Relaxed structures from a DFT study of CNH adsorbed on Mo/N-terminated β-Mo2N(001)

They can include metastable forms and reference structures, such as a clean host or a free molecule. Learned potentials proposed many of the starting structures, and made any amorphous part.

A slab (CHMo72N37), relaxed in rev-vdW-DF2 with the first 72 atoms held:
111
Lattice="12.0037 0 0 -3.0009 9.0027 0 0 0 25" pbc="T T F"
Mo 1.511 1.5 6
Mo 7.512 1.5 6
Mo -1.49 4.501 6
Mo 4.511 4.501 6
Mo 1.51 7.502 6
Mo 7.512 7.502 6
N 0.01 0 6.094
N 6.012 0 6.094
N 3.011 3.001 6.094
N 9.013 3.001 6.094
N 0.01 6.002 6.094
N 6.012 6.002 6.094
Mo 4.511 1.5 6.188
Mo 10.513 1.5 6.188
Mo 1.511 4.501 6.188
Mo 7.512 4.501 6.188
Mo -1.49 7.502 6.188
Mo 4.511 7.502 6.188
Mo 3.011 0 7.997
Mo 9.013 0 7.997
Mo 0.01 3.001 7.997
Mo 6.012 3.001 7.997
Mo 3.011 6.002 7.997
Mo 9.013 6.002 7.997
N 1.511 1.5 8.091
N 7.512 1.5 8.091
N -1.49 4.501 8.091
N 4.511 4.501 8.091
N 1.51 7.502 8.091
N 7.512 7.502 8.091
Mo 0.01 0 8.185
Mo 6.012 0 8.185
Mo 3.011 3.001 8.185
Mo 9.013 3.001 8.185
Mo 0.01 6.002 8.185
Mo 6.012 6.002 8.185
Mo 4.511 1.5 9.993
Mo 10.513 1.5 9.993
Mo 1.511 4.501 9.993
Mo 7.512 4.501 9.993
Mo -1.49 7.502 9.993
Mo 4.511 7.502 9.993
N 3.011 0 10.088
N 9.013 0 10.088
N 0.01 3.001 10.088
N 6.012 3.001 10.088
N 3.011 6.002 10.088
N 9.013 6.002 10.088
Mo 1.511 1.5 10.182
Mo 7.512 1.5 10.182
Mo -1.49 4.501 10.182
Mo 4.511 4.501 10.182
Mo 1.51 7.502 10.182
Mo 7.512 7.502 10.182
Mo 0.01 0 11.99
Mo 6.012 0 11.99
Mo 3.011 3.001 11.99
Mo 9.013 3.001 11.99
Mo 0.01 6.002 11.99
Mo 6.012 6.002 11.99
N 4.511 1.5 12.084
N 10.513 1.5 12.084
N 1.511 4.501 12.084
N 7.512 4.501 12.084
N -1.49 7.502 12.084
N 4.511 7.502 12.084
Mo 3.011 0 12.178
Mo 9.013 0 12.178
Mo 0.01 3.001 12.178
Mo 6.012 3.001 12.178
Mo 3.011 6.002 12.178
Mo 9.013 6.002 12.178
N 9.014 2.999 14.05
N 0.005 6.014 14.03
N 0.011 0.013 14.063
N 3.032 2.977 14.057
Mo -1.48 4.493 14.096
Mo 4.507 4.494 14.142
N 6.017 5.998 14.052
N 3.031 8.976 14.064
Mo 1.531 1.499 14.173
Mo 4.517 1.459 14.249
Mo 7.53 1.49 14.165
Mo 1.502 4.508 14.191
Mo 1.504 7.459 14.202
Mo 4.562 7.532 14.244
Mo 7.501 7.521 14.157
Mo 10.486 1.481 14.258
Mo 7.506 4.499 14.257
Mo -1.463 7.53 14.278
Mo 3.013 0.011 16.02
Mo 9.013 -0.001 15.986
Mo 6.017 2.979 15.977
Mo 8.948 2.974 16.047
Mo 6.046 6.007 16.048
Mo 8.995 6.029 15.966
Mo 0.044 3.133 16.099
Mo 2.947 3.101 16.072
Mo 0.082 5.892 16.134
Mo 2.983 5.918 16.074
Mo -2.99 9.001 16.056
Mo 3.012 8.985 16.056
N 10.399 4.518 16.177
N 1.513 1.471 16.328
N 4.593 4.49 16.271
N 7.503 7.532 16.346
N 7.5 1.462 16.356
N 1.507 7.531 16.358
C 1.609 4.491 16.988
N 0.525 4.522 17.818
H 0.622 4.486 18.838

A slab (CHMo72N37), relaxed in rev-vdW-DF2 with the first 72 atoms held:
111
Lattice="12.0037 0 0 -3.0009 9.0027 0 0 0 25" pbc="T T F"
Mo 1.511 1.5 6
Mo 7.512 1.5 6
Mo -1.49 4.501 6
Mo 4.511 4.501 6
Mo 1.51 7.502 6
Mo 7.512 7.502 6
N 0.01 0 6.094
N 6.012 0 6.094
N 3.011 3.001 6.094
N 9.013 3.001 6.094
N 0.01 6.002 6.094
N 6.012 6.002 6.094
Mo 4.511 1.5 6.188
Mo 10.513 1.5 6.188
Mo 1.511 4.501 6.188
Mo 7.512 4.501 6.188
Mo -1.49 7.502 6.188
Mo 4.511 7.502 6.188
Mo 3.011 0 7.997
Mo 9.013 0 7.997
Mo 0.01 3.001 7.997
Mo 6.012 3.001 7.997
Mo 3.011 6.002 7.997
Mo 9.013 6.002 7.997
N 1.511 1.5 8.091
N 7.512 1.5 8.091
N -1.49 4.501 8.091
N 4.511 4.501 8.091
N 1.51 7.502 8.091
N 7.512 7.502 8.091
Mo 0.01 0 8.185
Mo 6.012 0 8.185
Mo 3.011 3.001 8.185
Mo 9.013 3.001 8.185
Mo 0.01 6.002 8.185
Mo 6.012 6.002 8.185
Mo 4.511 1.5 9.993
Mo 10.513 1.5 9.993
Mo 1.511 4.501 9.993
Mo 7.512 4.501 9.993
Mo -1.49 7.502 9.993
Mo 4.511 7.502 9.993
N 3.011 0 10.088
N 9.013 0 10.088
N 0.01 3.001 10.088
N 6.012 3.001 10.088
N 3.011 6.002 10.088
N 9.013 6.002 10.088
Mo 1.511 1.5 10.182
Mo 7.512 1.5 10.182
Mo -1.49 4.501 10.182
Mo 4.511 4.501 10.182
Mo 1.51 7.502 10.182
Mo 7.512 7.502 10.182
Mo 0.01 0 11.99
Mo 6.012 0 11.99
Mo 3.011 3.001 11.99
Mo 9.013 3.001 11.99
Mo 0.01 6.002 11.99
Mo 6.012 6.002 11.99
N 4.511 1.5 12.084
N 10.513 1.5 12.084
N 1.511 4.501 12.084
N 7.512 4.501 12.084
N -1.49 7.502 12.084
N 4.511 7.502 12.084
Mo 3.011 0 12.178
Mo 9.013 0 12.178
Mo 0.01 3.001 12.178
Mo 6.012 3.001 12.178
Mo 3.011 6.002 12.178
Mo 9.013 6.002 12.178
N 3.016 8.991 14.03
N 0.004 0.003 14.053
Mo 1.514 1.507 14.143
Mo 7.501 1.508 14.098
N 2.99 3.024 14.057
N 9.012 3.003 14.05
N -0.01 6.028 14.064
N 6.011 5.988 14.063
Mo 4.52 1.494 14.191
Mo 1.505 4.542 14.249
Mo 4.491 4.502 14.173
Mo 10.496 4.513 14.164
Mo -1.541 7.473 14.245
Mo 1.517 7.546 14.202
Mo 7.523 7.483 14.157
Mo 10.518 1.502 14.257
Mo 7.539 4.52 14.258
Mo 4.484 7.474 14.278
Mo 0.004 3.023 15.977
Mo 9.078 3.028 16.048
Mo 3.008 5.991 16.02
Mo 9.012 6.002 15.986
Mo 6.029 8.975 15.967
Mo 8.979 8.996 16.049
Mo 3.038 0.082 16.074
Mo 5.941 0.113 16.134
Mo 3.072 2.898 16.072
Mo 5.977 2.87 16.099
Mo 0.009 6.019 16.056
Mo 6.01 6.004 16.056
N 7.627 1.484 16.18
N 1.428 1.511 16.272
N 4.508 4.53 16.328
N 7.521 7.472 16.346
N -1.478 4.54 16.356
N 1.514 7.474 16.358
C 4.412 1.511 16.987
N 5.494 1.482 17.82
H 5.395 1.516 18.839

A slab (CHMo72N37), relaxed in rev-vdW-DF2 with the first 72 atoms held:
111
Lattice="12.0037 0 0 -3.0009 9.0027 0 0 0 25" pbc="T T F"
Mo 1.511 1.5 6
Mo 7.512 1.5 6
Mo -1.49 4.501 6
Mo 4.511 4.501 6
Mo 1.51 7.502 6
Mo 7.512 7.502 6
N 0.01 0 6.094
N 6.012 0 6.094
N 3.011 3.001 6.094
N 9.013 3.001 6.094
N 0.01 6.002 6.094
N 6.012 6.002 6.094
Mo 4.511 1.5 6.188
Mo 10.513 1.5 6.188
Mo 1.511 4.501 6.188
Mo 7.512 4.501 6.188
Mo -1.49 7.502 6.188
Mo 4.511 7.502 6.188
Mo 3.011 0 7.997
Mo 9.013 0 7.997
Mo 0.01 3.001 7.997
Mo 6.012 3.001 7.997
Mo 3.011 6.002 7.997
Mo 9.013 6.002 7.997
N 1.511 1.5 8.091
N 7.512 1.5 8.091
N -1.49 4.501 8.091
N 4.511 4.501 8.091
N 1.51 7.502 8.091
N 7.512 7.502 8.091
Mo 0.01 0 8.185
Mo 6.012 0 8.185
Mo 3.011 3.001 8.185
Mo 9.013 3.001 8.185
Mo 0.01 6.002 8.185
Mo 6.012 6.002 8.185
Mo 4.511 1.5 9.993
Mo 10.513 1.5 9.993
Mo 1.511 4.501 9.993
Mo 7.512 4.501 9.993
Mo -1.49 7.502 9.993
Mo 4.511 7.502 9.993
N 3.011 0 10.088
N 9.013 0 10.088
N 0.01 3.001 10.088
N 6.012 3.001 10.088
N 3.011 6.002 10.088
N 9.013 6.002 10.088
Mo 1.511 1.5 10.182
Mo 7.512 1.5 10.182
Mo -1.49 4.501 10.182
Mo 4.511 4.501 10.182
Mo 1.51 7.502 10.182
Mo 7.512 7.502 10.182
Mo 0.01 0 11.99
Mo 6.012 0 11.99
Mo 3.011 3.001 11.99
Mo 9.013 3.001 11.99
Mo 0.01 6.002 11.99
Mo 6.012 6.002 11.99
N 4.511 1.5 12.084
N 10.513 1.5 12.084
N 1.511 4.501 12.084
N 7.512 4.501 12.084
N -1.49 7.502 12.084
N 4.511 7.502 12.084
Mo 3.011 0 12.178
Mo 9.013 0 12.178
Mo 0.01 3.001 12.178
Mo 6.012 3.001 12.178
Mo 3.011 6.002 12.178
Mo 9.013 6.002 12.178
N 9.008 3.012 14.03
N 3.012 9 14.05
Mo 1.508 1.493 14.142
Mo 7.523 1.491 14.095
N 3.017 2.997 14.052
N 0.031 5.975 14.065
N 6.013 6.015 14.063
N -2.97 8.979 14.057
Mo 10.505 1.507 14.191
Mo 1.562 4.531 14.244
Mo 4.501 4.521 14.157
Mo 10.507 4.457 14.203
Mo -1.484 7.461 14.248
Mo 1.528 7.491 14.165
Mo 7.533 7.501 14.173
Mo 4.506 1.498 14.257
Mo 7.541 4.53 14.278
Mo 4.485 7.483 14.258
Mo 3.046 3.006 16.048
Mo 5.995 3.028 15.966
Mo 3.012 6.001 15.986
Mo 9.016 6.013 16.02
Mo 0.015 8.98 15.977
Mo 2.946 8.976 16.047
Mo 9.047 0.133 16.099
Mo 11.951 0.101 16.071
Mo -0.017 2.918 16.074
Mo 9.086 2.892 16.134
Mo 0.011 5.984 16.056
Mo 6.013 6 16.056
N 7.399 1.518 16.176
N 1.593 1.489 16.272
N 4.503 4.531 16.346
N 7.516 7.473 16.327
N -1.493 4.53 16.358
N 1.498 7.463 16.356
C 10.612 1.491 16.988
N 9.528 1.521 17.818
H 9.626 1.486 18.838
